Relaxed structures: Fm-3m ScS(100) on Fm-3m Yb(100)

1 cell of ScS(100) on 1 of Yb(100), with [01-1] along [011]; the film is strained by +2.8% and +2.8% in the plane and −0.7% along its normal. The learned potential PET-MAD placed the film on the substrate, for up to three pairs of terminations. DFT then relaxed up to 6 Å on each side of the interface, with the rest of the substrate held and the rest of the film rigid, and the same atoms of each slab alone.

The interface (5 S, 5 Sc and 5 Yb atoms), relaxed in r2SCAN+rVV10:
15
Lattice="3.7827 0 0 0 3.7827 0 0 0 38.4" pbc="T T F"
Yb 3.782 3.774 6.928
Yb 1.889 1.887 9.738
Yb 0 0 12.593
Yb 1.895 1.89 15.14
Yb 0.007 3.78 17.703
S 0.012 3.777 20.417
Sc 1.904 1.886 20.495
S 1.905 1.885 23.005
Sc 0.013 3.777 22.975
Sc 1.904 1.885 25.577
S 0.013 3.777 25.577
S 1.905 1.883 28.109
Sc 0.018 3.776 28.177
Sc 1.907 1.881 30.561
S 0.016 3.773 30.834

The strained slab of Fm-3m ScS(100) alone (5 S and 5 Sc atoms), relaxed in r2SCAN+rVV10:
10
Lattice="3.7827 0 0 0 3.7827 0 0 0 24" pbc="T T F"
S 0.031 3.77 6.72
Sc 1.922 1.878 7.031
Sc 0.032 3.771 9.379
S 1.923 1.879 9.467
Sc 1.924 1.881 12.003
S 0.032 3.772 12.003
S 1.924 1.878 14.534
Sc 0.037 3.772 14.603
Sc 1.926 1.877 16.986
S 0.035 3.769 17.26
